Relaxed point defects in Nb7Ti3Ge6 (P-62m)

Each is one defect in a periodic cell, named by the atoms that it adds and removes. Nearby atoms may have rearranged, and its site needn't be the most stable one. Unless it was free, the lattice is the bulk crystal's, which may come from another functional.

One interstitial He atom (Ge6HeNb7Ti3, net moment 1.9 μB), relaxed in r2SCAN with the lattice free:
17
Lattice="0 0 -5.3424 -3.8391 -6.6496 0 -3.8391 6.6496 0" pbc="T T T"
Nb -3.75 -2.157 -4.081
Nb -3.75 2.276 -4.081
Ge -5.245 -4.002 -2.738
Nb -6.62 -1.62 -2.739
Ge -4.601 0.06 -2.738
Nb -1.851 0.06 -2.739
Nb -6.62 1.74 -2.739
Ge -5.245 4.121 -2.738
Nb -3.75 -2.157 -1.395
Nb -3.75 2.276 -1.395
Ti -4.766 -4.831 -0.067
Ge -6.126 -2.475 -0.067
He -7.589 0.06 -0.068
Ti -5.559 0.06 -0.067
Ge -2.838 0.06 -0.067
Ge -6.126 2.594 -0.067
Ti -4.766 4.95 -0.067
